Relaxed crystal structures

Y2Mg2N3Cl (R-3m), relaxed in r2SCAN:
{"group": "R-3m", "cell": {"a": 3.405, "c": 34.616}, "sites": [["N", "3a", 0, 0, 0], ["Y", "6c", 0, 0, 0.3746], ["N", "6c", 0, 0, 0.749], ["Mg", "6c", 0, 0, 0.1104], ["Cl", "3b", 0, 0, 0.5]]}

Y3Mg2N4Cl (R-3m), relaxed in r2SCAN:
{"group": "R-3m", "cell": {"a": 3.418, "c": 43.093}, "sites": [["Y", "3a", 0, 0, 0], ["N", "6c", 0, 0, 0.6997], ["Y", "6c", 0, 0, 0.3994], ["N", "6c", 0, 0, 0.099], ["Mg", "6c", 0, 0, 0.7882], ["Cl", "3b", 0, 0, 0.5]]}

Y2Mg3N4 (P3m1), relaxed in r2SCAN:
{"group": "P3m1", "cell": {"a": 3.459, "c": 11.728}, "sites": [["N", "1b", "1/3", "2/3", 0], ["Y", "1c", "2/3", "1/3", 0.1167], ["N", "1a", 0, 0, 0.2413], ["Mg", "1b", "1/3", "2/3", 0.317], ["Mg", "1a", 0, 0, 0.4853], ["N", "1b", "1/3", "2/3", 0.495], ["Mg", "1b", "1/3", "2/3", 0.6718], ["N", "1c", "2/3", "1/3", 0.7597], ["Y", "1a", 0, 0, 0.8753]]}

Y2Zn3N4 (P3m1), relaxed in r2SCAN:
{"group": "P3m1", "cell": {"a": 3.412, "c": 11.443}, "sites": [["N", "1b", "1/3", "2/3", 0], ["Y", "1c", "2/3", "1/3", 0.1231], ["N", "1a", 0, 0, 0.2447], ["Zn", "1b", "1/3", "2/3", 0.3217], ["Zn", "1a", 0, 0, 0.4955], ["N", "1b", "1/3", "2/3", 0.4989], ["Zn", "1b", "1/3", "2/3", 0.6749], ["N", "1c", "2/3", "1/3", 0.7555], ["Y", "1a", 0, 0, 0.8737]]}

Y3Zn3N5 (R3m), relaxed in r2SCAN:
{"group": "R3m", "cell": {"a": 3.422, "c": 42.802}, "sites": [["N", "3a", 0, 0, 0], ["Zn", "3a", 0, 0, 0.3539], ["Zn", "3a", 0, 0, 0.067], ["N", "3a", 0, 0, 0.4012], ["Zn", "3a", 0, 0, 0.4482], ["N", "3a", 0, 0, 0.803], ["Y", "3a", 0, 0, 0.1679], ["N", "3a", 0, 0, 0.535], ["Y", "3a", 0, 0, 0.9011], ["N", "3a", 0, 0, 0.268], ["Y", "3a", 0, 0, 0.6342]]}

Y3Mg2N4Cl (P3m1), relaxed in r2SCAN:
{"group": "P3m1", "cell": {"a": 3.428, "c": 14.652}, "sites": [["Y", "1a", 0, 0, 0], ["N", "1b", "1/3", "2/3", 0.1013], ["Y", "1c", "2/3", "1/3", 0.194], ["N", "1a", 0, 0, 0.2952], ["Mg", "1b", "1/3", "2/3", 0.3555], ["Cl", "1b", "1/3", "2/3", 0.5215], ["Mg", "1c", "2/3", "1/3", 0.6417], ["N", "1a", 0, 0, 0.7138], ["Y", "1b", "1/3", "2/3", 0.806], ["N", "1c", "2/3", "1/3", 0.9073]]}

Y3Mg2N4Cl (R-3m), relaxed in r2SCAN:
{"group": "R-3m", "cell": {"a": 3.434, "c": 45.273}, "sites": [["Y", "3a", 0, 0, 0], ["N", "6c", 0, 0, 0.3647], ["Y", "6c", 0, 0, 0.7294], ["N", "6c", 0, 0, 0.0939], ["Mg", "6c", 0, 0, 0.4485], ["Cl", "3b", 0, 0, 0.5]]}

Y3Mg2N4Cl (P-3m1), relaxed in r2SCAN:
{"group": "P-3m1", "cell": {"a": 3.426, "c": 29.363}, "sites": [["Y", "1a", 0, 0, 0], ["N", "2d", "1/3", "2/3", 0.0485], ["Y", "2d", "2/3", "1/3", 0.0967], ["N", "2c", 0, 0, 0.1452], ["Mg", "2d", "1/3", "2/3", 0.1775], ["Cl", "2d", "1/3", "2/3", 0.2579], ["Mg", "2d", "2/3", "1/3", 0.3214], ["N", "2c", 0, 0, 0.3551], ["Y", "2d", "1/3", "2/3", 0.403], ["N", "2d", "2/3", "1/3", 0.4517], ["Y", "1b", 0, 0, 0.5]]}
